Relaxed structures from a DFT study of these cases:
- tetrakis(dimethylamido)hafnium adsorbed on a full inhibitor layer of ethanol (bound by EtOH → C2H5O* + ½ H2; 4.2 per nm²) on bare Pt(111)
- the reaction Hf(NMe2)4 → C8H23HfN4* + H* (by C-H scission; Hf(NMe2)4 = tetrakis(dimethylamido)hafnium) at a full inhibitor layer of ethanol (bound by EtOH → C2H5O* + ½ H2; 4.2 per nm²) on bare Pt(111)
- tetrakis(dimethylamido)hafnium adsorbed on a full inhibitor layer of ethanol (bound by EtOH → C2H5O* + ½ H2; 4.2 per nm²), less one molecule per cell, on bare Pt(111)
- the reaction Hf(NMe2)4 → C8H23HfN4* + H* (by C-H scission; Hf(NMe2)4 = tetrakis(dimethylamido)hafnium) at a full inhibitor layer of ethanol (bound by EtOH → C2H5O* + ½ H2; 4.2 per nm²), less one molecule per cell, on bare Pt(111)

They can include metastable forms and reference structures, such as a clean host or a free molecule. Learned potentials proposed many of the starting structures, and made any amorphous part.

A slab (C14H35O7Pt100), relaxed in r2SCAN+rVV10 with the first 50 atoms held:
156
Lattice="13.878 0 0 -6.939 12.0187 0 0 0 25" pbc="T T F"
Pt 0 1.602 6
Pt 2.776 1.602 6
Pt 5.551 1.602 6
Pt 8.327 1.602 6
Pt 11.102 1.602 6
Pt -1.388 4.006 6
Pt 1.388 4.006 6
Pt 4.163 4.006 6
Pt 6.939 4.006 6
Pt 9.715 4.006 6
Pt -2.776 6.41 6
Pt 0 6.41 6
Pt 2.776 6.41 6
Pt 5.551 6.41 6
Pt 8.327 6.41 6
Pt -4.163 8.814 6
Pt -1.388 8.814 6
Pt 1.388 8.814 6
Pt 4.163 8.814 6
Pt 6.939 8.814 6
Pt -5.551 11.217 6
Pt -2.776 11.217 6
Pt 0 11.217 6
Pt 2.776 11.217 6
Pt 5.551 11.217 6
Pt 1.388 0.801 8.266
Pt 4.163 0.801 8.266
Pt 6.939 0.801 8.266
Pt 9.715 0.801 8.266
Pt 12.49 0.801 8.266
Pt 0 3.205 8.266
Pt 2.776 3.205 8.266
Pt 5.551 3.205 8.266
Pt 8.327 3.205 8.266
Pt 11.102 3.205 8.266
Pt -1.388 5.609 8.266
Pt 1.388 5.609 8.266
Pt 4.163 5.609 8.266
Pt 6.939 5.609 8.266
Pt 9.715 5.609 8.266
Pt -2.776 8.012 8.266
Pt 0 8.012 8.266
Pt 2.776 8.012 8.266
Pt 5.551 8.012 8.266
Pt 8.327 8.012 8.266
Pt -4.163 10.416 8.266
Pt -1.388 10.416 8.266
Pt 1.388 10.416 8.266
Pt 4.163 10.416 8.266
Pt 6.939 10.416 8.266
Pt 0.004 0.021 10.527
Pt 2.78 0.007 10.485
Pt 5.561 0.033 10.523
Pt 1.359 2.408 10.529
Pt 4.16 2.415 10.524
Pt 6.914 2.403 10.505
Pt 9.741 2.421 10.528
Pt -0.007 4.817 10.499
Pt 2.77 4.837 10.533
Pt 5.55 4.819 10.495
Pt 8.349 4.795 10.52
Pt 11.104 4.798 10.538
Pt -4.142 7.211 10.494
Pt -1.363 7.239 10.539
Pt 1.417 7.219 10.542
Pt 4.149 7.221 10.537
Pt 6.948 7.223 10.521
Pt -5.547 9.611 10.518
Pt -2.738 9.619 10.521
Pt 0.011 9.607 10.523
Pt 2.8 9.644 10.548
Pt 5.582 9.597 10.53
Pt 1.416 12.01 10.511
Pt 4.165 12.013 10.52
Pt 12.494 2.382 10.6
Pt 8.298 1.642 12.698
Pt 5.603 11.199 12.74
Pt 0.007 11.251 12.736
Pt 2.762 1.63 12.758
Pt 11.127 1.624 12.841
Pt -1.373 4.049 12.801
Pt 1.393 4.013 12.777
Pt 4.151 4.024 12.776
Pt 6.932 4.039 12.762
Pt -2.74 6.429 12.775
Pt 0.029 6.426 12.783
Pt 5.576 6.417 12.764
Pt 8.36 6.422 12.758
Pt -4.103 8.82 12.753
Pt 1.435 8.835 12.794
Pt 4.206 8.827 12.815
Pt -5.506 11.221 12.766
Pt -2.776 11.244 12.76
Pt 5.53 1.628 12.994
Pt 9.694 4.029 12.998
Pt 2.795 6.43 13.018
Pt 7.026 8.811 12.976
Pt -1.344 8.86 13.005
Pt 2.807 11.234 12.975
Pt 0.012 1.583 13.057
C 2.823 11.905 14.929
H 8.762 0.31 15.037
O 10.655 0.998 15.019
C 7.097 8.771 15.042
H 5.342 9.574 14.951
C 0.12 1.388 15.124
C 5.546 1.73 15.079
C 9.474 3.967 15.087
C 2.885 6.602 15.099
H 4.547 7.543 15.061
C -1.293 9.163 15.053
H 0.505 9.895 15.06
H 2.315 7.53 15.239
H 11.566 0.689 15.299
H 1.153 1.063 15.283
H 8.102 2.587 15.292
H 5.715 2.793 15.266
H 10.233 3.22 15.335
H 6.802 7.737 15.267
H -2.274 9.567 15.31
H 3.42 1.836 15.351
H -3.196 5.704 15.421
H 8.933 6.012 15.442
H -4.688 8.421 15.39
H -5.155 10.131 15.443
O -0.362 10.184 15.398
H 6.454 11.516 15.417
H 6.509 0.092 15.514
H 4.065 0.193 15.471
H 0.5 3.457 15.495
O 8.208 3.539 15.458
O 4.201 6.757 15.52
H -0.009 7.495 15.54
O 6.123 9.673 15.535
O 13.121 0.412 15.643
O 6.661 1.056 15.579
H -1.205 3.019 15.619
H 2.779 4.509 15.578
H 1.219 5.36 15.572
H -1.733 7.13 15.592
C 4.264 1.242 15.712
C 9.716 5.303 15.727
C 8.406 9.115 15.701
C -0.185 2.683 15.828
C 2.274 5.445 15.831
C -0.989 7.894 15.814
H 2.581 9.951 15.814
C 3.1 10.889 16.013
H 4.161 10.669 16.117
H 4.339 1.348 16.801
H 9.697 5.187 16.817
H 8.285 9.049 16.79
H -0.077 2.542 16.91
H 2.369 5.611 16.91
H -0.996 8.106 16.89
H 2.752 11.283 16.974

A slab (C20H54HfN4O6Pt100), relaxed in r2SCAN+rVV10 with the first 50 atoms held:
185
Lattice="13.878 0 0 -6.939 12.0187 0 0 0 27.5" pbc="T T F"
Pt 0 1.602 6
Pt 2.776 1.602 6
Pt 5.551 1.602 6
Pt 8.327 1.602 6
Pt 11.102 1.602 6
Pt -1.388 4.006 6
Pt 1.388 4.006 6
Pt 4.163 4.006 6
Pt 6.939 4.006 6
Pt 9.715 4.006 6
Pt -2.776 6.41 6
Pt 0 6.41 6
Pt 2.776 6.41 6
Pt 5.551 6.41 6
Pt 8.327 6.41 6
Pt -4.163 8.814 6
Pt -1.388 8.814 6
Pt 1.388 8.814 6
Pt 4.163 8.814 6
Pt 6.939 8.814 6
Pt -5.551 11.217 6
Pt -2.776 11.217 6
Pt 0 11.217 6
Pt 2.776 11.217 6
Pt 5.551 11.217 6
Pt 1.388 0.801 8.266
Pt 4.163 0.801 8.266
Pt 6.939 0.801 8.266
Pt 9.715 0.801 8.266
Pt 12.49 0.801 8.266
Pt 0 3.205 8.266
Pt 2.776 3.205 8.266
Pt 5.551 3.205 8.266
Pt 8.327 3.205 8.266
Pt 11.102 3.205 8.266
Pt -1.388 5.609 8.266
Pt 1.388 5.609 8.266
Pt 4.163 5.609 8.266
Pt 6.939 5.609 8.266
Pt 9.715 5.609 8.266
Pt -2.776 8.012 8.266
Pt 0 8.012 8.266
Pt 2.776 8.012 8.266
Pt 5.551 8.012 8.266
Pt 8.327 8.012 8.266
Pt -4.163 10.416 8.266
Pt -1.388 10.416 8.266
Pt 1.388 10.416 8.266
Pt 4.163 10.416 8.266
Pt 6.939 10.416 8.266
Pt 0.014 0.022 10.545
Pt 5.54 0.025 10.54
Pt 8.325 0.008 10.486
Pt 11.118 0.005 10.488
Pt -1.35 2.399 10.533
Pt 1.395 2.403 10.539
Pt 4.176 2.396 10.547
Pt 6.925 2.398 10.535
Pt 9.725 2.429 10.521
Pt 0.007 4.814 10.494
Pt 2.791 4.827 10.534
Pt 5.573 4.8 10.489
Pt 8.35 4.798 10.538
Pt 11.098 4.797 10.52
Pt -4.164 7.222 10.498
Pt -1.382 7.232 10.523
Pt 1.406 7.204 10.526
Pt 4.164 7.2 10.521
Pt 6.952 7.235 10.527
Pt -2.763 9.615 10.535
Pt -0.023 9.611 10.519
Pt 2.788 9.606 10.501
Pt 8.304 9.623 10.535
Pt -4.164 12.015 10.506
Pt 5.553 9.596 10.569
Pt 5.593 6.384 12.739
Pt 2.791 11.238 12.746
Pt 2.783 1.615 12.797
Pt 8.357 1.623 12.766
Pt 11.114 1.618 12.756
Pt -1.368 4.031 12.768
Pt 1.423 4.023 12.779
Pt 4.175 4.02 12.773
Pt 6.968 4.015 12.788
Pt -2.779 6.41 12.75
Pt 0.009 6.41 12.76
Pt 8.35 6.413 12.783
Pt -4.165 8.823 12.776
Pt 1.361 8.848 12.755
Pt 4.183 8.829 12.826
Pt -5.532 11.231 12.805
Pt -2.788 11.227 12.792
Pt 0.009 11.224 12.753
Pt 5.565 11.243 12.783
Pt 0.002 1.637 13.017
Pt 5.592 1.622 13.004
Pt 9.744 4.01 13.035
Pt 2.789 6.454 12.955
Pt -1.398 8.81 13.004
Pt 6.949 8.831 13.025
H -1.893 11.767 14.819
C 2.906 7.016 14.942
H 6.658 6.781 15.032
O 3.773 8.14 15.049
C -1.534 8.724 15.05
H 12.2 0.445 15.07
C -0.119 1.603 15.087
C 5.754 1.591 15.054
C 9.95 4.041 15.128
C 7.033 8.695 15.088
H 1.06 11.717 15.08
H 10.912 4.559 15.22
H 1.903 7.389 15.167
H 0.247 9.6 15.178
H 0.573 0.786 15.327
H 6.799 1.814 15.294
H -2.224 6.709 15.307
H 4.69 7.821 15.268
H 8.106 8.568 15.266
H -2.507 9.159 15.282
H 3.786 2.419 15.428
H 8.795 5.822 15.444
H -0.461 6.86 15.383
O 5.522 0.241 15.53
O 12.454 1.275 15.515
H 10.892 2.372 15.462
H 1.302 3.151 15.491
H 5.126 3.571 15.537
H -0.379 3.706 15.494
O 10.014 2.764 15.641
H 7.863 4.315 15.595
H 4.332 5.554 15.622
O 6.341 7.541 15.556
H 5.423 10.038 15.614
H 7.038 10.774 15.562
H -4.382 11 15.573
C -1.404 7.346 15.654
O -0.584 9.611 15.684
H 2.405 10.743 15.713
C 4.822 2.546 15.754
C 0.283 2.881 15.772
C 8.827 4.788 15.798
H 2.645 5.058 15.768
C 6.482 9.879 15.835
H 9.337 0.484 15.917
C 3.327 5.903 15.863
C 1.75 11.614 15.925
H 3.19 0.369 16.476
C -4.1 11.361 16.59
H -1.456 7.431 16.746
H -4.093 8.718 16.682
H 4.88 2.368 16.835
H 0.234 2.738 16.859
H 8.996 4.784 16.882
H 3.317 6.258 16.901
H 6.592 9.711 16.913
N -3.1 10.524 17.207
H -5.03 11.38 17.181
N 1.034 11.482 17.161
Hf -1.047 11.103 17.453
C -3.683 9.251 17.561
H 0.82 8.614 17.726
H -2.945 8.603 18.034
H 2.646 10.632 18.233
H 9.498 0.377 18.296
H 7.345 1.705 18.275
H -4.527 9.377 18.26
C 1.945 11.482 18.283
N 5.532 0.717 18.669
C 0.339 8.566 18.704
H 6.012 2.775 18.756
H -0.096 7.561 18.828
N -0.659 9.598 18.836
C 6.474 1.789 18.925
H 3.855 1.913 19.149
H 3.578 0.159 19.199
H 1.401 11.415 19.227
C 4.307 0.942 19.409
H 1.123 8.665 19.472
H 6.822 1.782 19.97
C -1.323 9.53 20.116
H -2.094 10.299 20.195
H -1.804 8.552 20.272
H 4.489 0.961 20.495
H -0.615 9.673 20.947

A slab (C20H54HfN4O6Pt100), relaxed in r2SCAN+rVV10 with the first 50 atoms held:
185
Lattice="13.878 0 0 -6.939 12.0187 0 0 0 27.5" pbc="T T F"
Pt 0 1.602 6
Pt 2.776 1.602 6
Pt 5.551 1.602 6
Pt 8.327 1.602 6
Pt 11.102 1.602 6
Pt -1.388 4.006 6
Pt 1.388 4.006 6
Pt 4.163 4.006 6
Pt 6.939 4.006 6
Pt 9.715 4.006 6
Pt -2.776 6.41 6
Pt 0 6.41 6
Pt 2.776 6.41 6
Pt 5.551 6.41 6
Pt 8.327 6.41 6
Pt -4.163 8.814 6
Pt -1.388 8.814 6
Pt 1.388 8.814 6
Pt 4.163 8.814 6
Pt 6.939 8.814 6
Pt -5.551 11.217 6
Pt -2.776 11.217 6
Pt 0 11.217 6
Pt 2.776 11.217 6
Pt 5.551 11.217 6
Pt 1.388 0.801 8.266
Pt 4.163 0.801 8.266
Pt 6.939 0.801 8.266
Pt 9.715 0.801 8.266
Pt 12.49 0.801 8.266
Pt 0 3.205 8.266
Pt 2.776 3.205 8.266
Pt 5.551 3.205 8.266
Pt 8.327 3.205 8.266
Pt 11.102 3.205 8.266
Pt -1.388 5.609 8.266
Pt 1.388 5.609 8.266
Pt 4.163 5.609 8.266
Pt 6.939 5.609 8.266
Pt 9.715 5.609 8.266
Pt -2.776 8.012 8.266
Pt 0 8.012 8.266
Pt 2.776 8.012 8.266
Pt 5.551 8.012 8.266
Pt 8.327 8.012 8.266
Pt -4.163 10.416 8.266
Pt -1.388 10.416 8.266
Pt 1.388 10.416 8.266
Pt 4.163 10.416 8.266
Pt 6.939 10.416 8.266
Pt 0 0.024 10.534
Pt 2.776 0.003 10.498
Pt 5.563 0.019 10.542
Pt -1.36 2.396 10.531
Pt 1.392 2.405 10.536
Pt 6.93 2.385 10.542
Pt 9.716 2.425 10.528
Pt 0.013 4.816 10.495
Pt 2.794 4.826 10.537
Pt 5.566 4.793 10.49
Pt 8.343 4.791 10.535
Pt 11.099 4.792 10.513
Pt -4.163 7.215 10.49
Pt -1.374 7.232 10.52
Pt 1.409 7.213 10.532
Pt 4.158 7.206 10.52
Pt 6.947 7.229 10.524
Pt -2.762 9.619 10.525
Pt -0.017 9.611 10.521
Pt 2.788 9.624 10.526
Pt 8.301 9.622 10.526
Pt 1.409 12.014 10.524
Pt 4.162 12.012 10.512
Pt 4.183 2.389 10.55
Pt 5.557 9.594 10.565
Pt -2.775 6.41 12.732
Pt 5.586 6.375 12.74
Pt 2.777 1.617 12.796
Pt 8.34 1.617 12.781
Pt 11.116 1.628 12.75
Pt -1.362 4.032 12.764
Pt 1.424 4.023 12.783
Pt 4.176 4.006 12.787
Pt 6.959 4.008 12.79
Pt 0.008 6.404 12.774
Pt 8.345 6.408 12.77
Pt -4.174 8.821 12.754
Pt 1.363 8.832 12.765
Pt 4.184 8.811 12.82
Pt -5.536 11.227 12.783
Pt -2.791 11.232 12.766
Pt 0.01 11.218 12.782
Pt 5.577 11.239 12.774
Pt 2.793 11.232 12.889
Pt 0.006 1.637 13.009
Pt 5.566 1.606 13.039
Pt 9.741 4.018 13.025
Pt 2.79 6.445 12.965
Pt -1.405 8.805 12.974
Pt 6.95 8.82 13.023
H 2.912 11.174 14.428
H -0.629 11.734 14.774
H 12.184 0.484 15.003
H 6.641 6.756 15.013
C 2.9 6.951 14.97
C -1.629 8.818 15.005
H 0.215 9.585 14.972
C -0.094 1.579 15.077
C 5.774 1.579 15.089
C 10.013 4.166 15.102
H 10.947 4.741 15.14
O 3.743 8.081 15.126
C 7.05 8.662 15.083
H 1.885 7.293 15.197
H -2.48 9.474 15.183
H 0.583 0.746 15.3
H 6.729 2.087 15.255
H -2.775 7.044 15.302
H 4.671 7.773 15.303
H 8.123 8.52 15.26
H 11.025 2.527 15.429
H 8.775 5.894 15.399
H 8.59 0.818 15.511
O 12.474 1.266 15.511
H 1.364 3.08 15.507
H -0.301 3.683 15.51
H -1.03 6.794 15.521
H -3.354 11.634 15.471
O 5.927 0.206 15.555
H 3.692 1.818 15.627
H 4.653 3.3 15.617
H 7.93 4.352 15.635
H 4.341 5.478 15.597
O 6.348 7.515 15.553
H 5.464 10.027 15.596
H 7.085 10.741 15.577
O 10.164 2.921 15.67
H 2.656 4.962 15.729
C -1.854 7.493 15.687
O -0.482 9.48 15.652
C 0.336 2.837 15.78
C 8.876 4.878 15.787
C 6.516 9.851 15.837
C 4.671 2.239 15.863
C 3.332 5.809 15.853
H -4.461 10.324 15.884
C -3.86 11.148 16.306
C 8.805 0.606 16.564
H 9.879 0.718 16.72
H 3.342 10.559 16.675
H -4.577 11.869 16.738
H -1.974 7.661 16.765
H 4.86 2.125 16.937
H 0.279 2.683 16.865
H 9.084 4.924 16.863
H 3.32 6.126 16.903
H 6.609 9.672 16.915
C 2.287 10.353 16.864
N 1.416 11.277 16.873
H 1.994 9.325 17.047
H 8.264 1.331 17.171
H 0.376 7.927 17.304
N -2.926 10.663 17.296
Hf -0.882 10.892 17.43
H -4.171 9.039 17.847
C -3.649 9.899 18.299
C 0.247 8.061 18.378
H -0.377 7.23 18.741
N -0.346 9.347 18.688
N 6.094 0.353 18.848
H 4.054 0.851 18.796
H -4.418 10.517 18.789
H 1.231 7.946 18.865
H -2.978 9.519 19.069
H 8.13 0.067 19.318
H 5.12 2.184 19.294
C 4.957 1.097 19.356
H 7.564 1.738 19.504
C 7.279 0.681 19.617
C -0.505 9.443 20.131
H 4.776 0.866 20.418
H -0.969 10.387 20.413
H -1.133 8.625 20.516
H 0.465 9.367 20.648
H 7.113 0.509 20.692

A slab (C20H54HfN4O6Pt100, net moment 0.9 μB), relaxed in r2SCAN+rVV10 with the first 50 atoms held:
185
Lattice="13.878 0 0 -6.939 12.0187 0 0 0 27.5" pbc="T T F"
Pt 0 1.602 6
Pt 2.776 1.602 6
Pt 5.551 1.602 6
Pt 8.327 1.602 6
Pt 11.102 1.602 6
Pt -1.388 4.006 6
Pt 1.388 4.006 6
Pt 4.163 4.006 6
Pt 6.939 4.006 6
Pt 9.715 4.006 6
Pt -2.776 6.41 6
Pt 0 6.41 6
Pt 2.776 6.41 6
Pt 5.551 6.41 6
Pt 8.327 6.41 6
Pt -4.163 8.814 6
Pt -1.388 8.814 6
Pt 1.388 8.814 6
Pt 4.163 8.814 6
Pt 6.939 8.814 6
Pt -5.551 11.217 6
Pt -2.776 11.217 6
Pt 0 11.217 6
Pt 2.776 11.217 6
Pt 5.551 11.217 6
Pt 1.388 0.801 8.266
Pt 4.163 0.801 8.266
Pt 6.939 0.801 8.266
Pt 9.715 0.801 8.266
Pt 12.49 0.801 8.266
Pt 0 3.205 8.266
Pt 2.776 3.205 8.266
Pt 5.551 3.205 8.266
Pt 8.327 3.205 8.266
Pt 11.102 3.205 8.266
Pt -1.388 5.609 8.266
Pt 1.388 5.609 8.266
Pt 4.163 5.609 8.266
Pt 6.939 5.609 8.266
Pt 9.715 5.609 8.266
Pt -2.776 8.012 8.266
Pt 0 8.012 8.266
Pt 2.776 8.012 8.266
Pt 5.551 8.012 8.266
Pt 8.327 8.012 8.266
Pt -4.163 10.416 8.266
Pt -1.388 10.416 8.266
Pt 1.388 10.416 8.266
Pt 4.163 10.416 8.266
Pt 6.939 10.416 8.266
Pt 0.014 0.022 10.544
Pt 5.54 0.023 10.541
Pt 8.325 0.008 10.485
Pt 11.12 0.003 10.487
Pt -1.352 2.399 10.533
Pt 1.393 2.403 10.537
Pt 4.175 2.396 10.545
Pt 6.923 2.396 10.538
Pt 9.722 2.427 10.522
Pt 0.005 4.813 10.494
Pt 2.79 4.827 10.535
Pt 5.572 4.8 10.489
Pt 8.349 4.796 10.54
Pt 11.096 4.795 10.523
Pt -4.164 7.219 10.5
Pt -1.383 7.23 10.526
Pt 1.406 7.203 10.527
Pt 4.165 7.199 10.522
Pt 6.953 7.232 10.529
Pt -2.761 9.613 10.536
Pt -0.022 9.61 10.519
Pt 2.79 9.606 10.5
Pt 8.306 9.62 10.535
Pt -4.163 12.013 10.505
Pt 5.557 9.594 10.568
Pt 5.593 6.384 12.743
Pt 2.79 11.239 12.744
Pt 2.777 1.611 12.791
Pt 8.352 1.617 12.771
Pt 11.111 1.614 12.754
Pt -1.372 4.028 12.77
Pt 1.421 4.021 12.779
Pt 4.174 4.02 12.772
Pt 6.963 4.012 12.791
Pt -2.781 6.403 12.757
Pt 0.011 6.405 12.761
Pt 8.351 6.408 12.785
Pt -4.164 8.818 12.776
Pt 1.367 8.844 12.755
Pt 4.186 8.831 12.823
Pt -5.532 11.227 12.799
Pt -2.786 11.221 12.794
Pt 0.016 11.22 12.753
Pt 5.565 11.239 12.783
Pt -0.001 1.635 13.016
Pt 5.586 1.617 13.001
Pt 9.738 4 13.039
Pt 2.793 6.456 12.961
Pt -1.397 8.801 13.001
Pt 6.953 8.829 13.03
H -1.723 11.691 14.755
H 12.222 0.406 15.032
C 5.702 1.58 15.048
H 6.655 6.78 15.029
C 2.908 7.009 14.951
C -1.498 8.725 15.045
H 0.203 9.756 14.985
C -0.128 1.602 15.085
C 9.922 3.99 15.13
O 3.767 8.137 15.074
C 7.055 8.688 15.091
H 1.351 11.61 15.133
H 10.887 4.501 15.243
H 1.902 7.374 15.176
H 0.589 0.808 15.331
H 6.715 1.896 15.318
H 4.687 7.822 15.28
H 8.128 8.549 15.264
H -2.461 9.171 15.302
H 3.651 2.183 15.383
H 10.851 2.311 15.439
H -2.197 6.725 15.354
H -0.431 6.859 15.376
O 5.595 0.194 15.508
O 12.452 1.228 15.508
H 1.237 3.195 15.5
H 4.852 3.472 15.531
H -0.46 3.696 15.485
H 8.778 5.774 15.467
O 9.975 2.702 15.629
H 7.833 4.274 15.588
H 4.345 5.557 15.628
O 6.353 7.541 15.562
H 5.464 10.045 15.631
H 7.084 10.768 15.569
C 4.658 2.419 15.738
C -1.362 7.358 15.669
O -0.496 9.608 15.652
C 0.225 2.892 15.772
C 8.801 4.735 15.806
H 2.662 5.039 15.757
C 6.522 9.876 15.844
H -4.386 10.857 15.814
C 3.333 5.891 15.866
H 2.491 10.484 15.907
H 9.683 0.213 16.028
C 1.971 11.453 16.022
H 3.247 0.246 16.629
H 4.705 2.244 16.819
H -1.382 7.457 16.76
C -4.042 11.245 16.793
H 0.17 2.75 16.858
H 8.963 4.714 16.89
H 3.312 6.236 16.907
H -3.974 8.586 16.897
H 6.641 9.704 16.921
N 1.18 11.492 17.218
H 0.946 8.549 17.429
N -2.999 10.414 17.367
Hf -1.012 11.058 17.392
H -4.924 11.291 17.45
C -3.555 9.138 17.758
H 7.324 1.782 17.889
H -2.794 8.511 18.222
H 9.575 0.481 18.34
C 1.999 11.606 18.395
H 6.007 2.775 18.541
C 0.619 8.543 18.469
H -4.382 9.265 18.475
H 2.676 10.742 18.483
N 5.671 0.688 18.604
C 6.56 1.832 18.667
H 0.252 7.534 18.713
N -0.394 9.543 18.696
H 1.502 8.718 19.107
H 4.012 1.811 19.284
H 1.382 11.654 19.293
H 3.848 0.049 19.429
C 4.553 0.877 19.508
H 7.076 1.897 19.638
C -0.844 9.53 20.069
H -1.638 10.261 20.227
H -1.233 8.539 20.353
H 4.886 0.95 20.555
H -0.024 9.761 20.766

A slab (C20H54HfN4O6Pt100), relaxed in r2SCAN+rVV10 with the first 50 atoms held:
185
Lattice="13.878 0 0 -6.939 12.0187 0 0 0 27.5" pbc="T T F"
Pt 0 1.602 6
Pt 2.776 1.602 6
Pt 5.551 1.602 6
Pt 8.327 1.602 6
Pt 11.102 1.602 6
Pt -1.388 4.006 6
Pt 1.388 4.006 6
Pt 4.163 4.006 6
Pt 6.939 4.006 6
Pt 9.715 4.006 6
Pt -2.776 6.41 6
Pt 0 6.41 6
Pt 2.776 6.41 6
Pt 5.551 6.41 6
Pt 8.327 6.41 6
Pt -4.163 8.814 6
Pt -1.388 8.814 6
Pt 1.388 8.814 6
Pt 4.163 8.814 6
Pt 6.939 8.814 6
Pt -5.551 11.217 6
Pt -2.776 11.217 6
Pt 0 11.217 6
Pt 2.776 11.217 6
Pt 5.551 11.217 6
Pt 1.388 0.801 8.266
Pt 4.163 0.801 8.266
Pt 6.939 0.801 8.266
Pt 9.715 0.801 8.266
Pt 12.49 0.801 8.266
Pt 0 3.205 8.266
Pt 2.776 3.205 8.266
Pt 5.551 3.205 8.266
Pt 8.327 3.205 8.266
Pt 11.102 3.205 8.266
Pt -1.388 5.609 8.266
Pt 1.388 5.609 8.266
Pt 4.163 5.609 8.266
Pt 6.939 5.609 8.266
Pt 9.715 5.609 8.266
Pt -2.776 8.012 8.266
Pt 0 8.012 8.266
Pt 2.776 8.012 8.266
Pt 5.551 8.012 8.266
Pt 8.327 8.012 8.266
Pt -4.163 10.416 8.266
Pt -1.388 10.416 8.266
Pt 1.388 10.416 8.266
Pt 4.163 10.416 8.266
Pt 6.939 10.416 8.266
Pt -0.007 0.013 10.548
Pt 5.552 0.019 10.536
Pt 8.34 -0.001 10.499
Pt -1.358 2.396 10.532
Pt 1.384 2.4 10.531
Pt 4.17 2.391 10.54
Pt 6.92 2.389 10.537
Pt 9.717 2.422 10.521
Pt 0.007 4.815 10.495
Pt 2.791 4.826 10.533
Pt 5.566 4.798 10.489
Pt 8.344 4.787 10.537
Pt 11.096 4.791 10.518
Pt -4.162 7.213 10.495
Pt -1.378 7.229 10.528
Pt 1.409 7.204 10.535
Pt 4.161 7.209 10.526
Pt 6.95 7.23 10.524
Pt -2.758 9.613 10.529
Pt -0.014 9.602 10.518
Pt 2.788 9.609 10.524
Pt 8.303 9.616 10.532
Pt -4.172 12.011 10.498
Pt 4.17 12.01 10.512
Pt 5.555 9.595 10.578
Pt 11.105 1.638 12.747
Pt -2.777 6.401 12.749
Pt 5.593 6.369 12.738
Pt 2.766 1.611 12.786
Pt 8.325 1.622 12.771
Pt -1.369 4.03 12.769
Pt 1.418 4.02 12.779
Pt 4.17 4.005 12.781
Pt 6.953 4.005 12.792
Pt 0.005 6.4 12.777
Pt 8.353 6.392 12.776
Pt -4.16 8.814 12.764
Pt 1.353 8.822 12.774
Pt 4.186 8.768 12.847
Pt -5.537 11.22 12.792
Pt -2.797 11.226 12.768
Pt 0.002 11.214 12.762
Pt 2.731 11.254 12.827
Pt 5.599 11.252 12.826
Pt 0.006 1.645 13.015
Pt 5.547 1.612 13.007
Pt 9.735 4.004 13.037
Pt 2.784 6.426 12.967
Pt -1.4 8.806 12.996
Pt 6.98 8.798 13.033
H 4.163 10.553 13.653
H -0.742 11.721 14.687
H 12.307 0.39 15.022
H 6.689 6.697 15.011
C 2.93 6.892 14.985
C -1.576 8.814 15.036
H 0.282 9.549 15.017
C -0.072 1.601 15.087
C 5.633 1.562 15.061
C 9.976 4.037 15.124
O 3.785 8.005 15.145
C 7.121 8.596 15.09
H 10.913 4.6 15.209
H 1.921 7.239 15.23
H 8.194 8.419 15.234
H -2.443 9.44 15.233
H 0.661 0.816 15.314
H 6.522 2.151 15.313
H -2.627 6.97 15.283
H 4.713 7.694 15.311
H 8.32 0.827 15.422
H 3.501 1.608 15.423
H 10.99 2.397 15.44
O 5.88 0.193 15.496
O 12.522 1.202 15.523
H 1.279 3.204 15.498
H -0.424 3.689 15.505
H 8.757 5.766 15.471
H -0.877 6.819 15.53
H 10.025 0.129 15.606
O 10.106 2.763 15.644
H 4.334 3.156 15.614
H 7.881 4.228 15.611
H 4.367 5.397 15.569
O 6.399 7.459 15.55
H 7.223 10.667 15.612
H 2.677 4.898 15.723
C -1.742 7.468 15.694
O -0.444 9.509 15.674
H 5.59 9.981 15.705
C 4.42 2.082 15.781
C 0.272 2.89 15.778
C 8.83 4.731 15.814
C 3.364 5.734 15.844
H -3.38 11.432 15.762
C 8.966 0.07 15.854
C 6.648 9.782 15.885
H -4.315 10.009 16.233
C -3.765 10.883 16.624
N 1.565 11.203 16.643
H 3.511 10.372 16.743
H -1.895 7.607 16.771
H 4.525 1.883 16.854
H 0.231 2.741 16.864
H 9.008 4.721 16.896
H 3.373 6.043 16.897
H 2.171 9.22 16.907
H 6.792 9.583 16.954
H -4.509 11.521 17.13
C 2.513 10.224 17.163
H 7.847 1.773 17.448
Hf -0.711 11.017 17.402
N -2.707 10.477 17.528
H 0.023 8.046 17.733
H 6.499 2.82 17.922
H -3.748 8.732 18.128
C 7.094 1.94 18.219
H 2.542 10.295 18.25
N 6.257 0.777 18.416
C -3.273 9.629 18.56
C 0.193 8.374 18.759
N -0.02 9.8 18.901
H 1.224 8.095 19.032
H 7.624 2.215 19.143
H -4.061 10.156 19.122
H 4.622 1.882 19.197
H -2.506 9.309 19.265
H -0.474 7.793 19.415
C 5.278 1.036 19.456
H 4.645 0.162 19.622
C 0.344 10.216 20.24
H 5.765 1.292 20.409
H 0.22 11.292 20.359
H 1.393 9.964 20.467
H -0.269 9.709 21.001
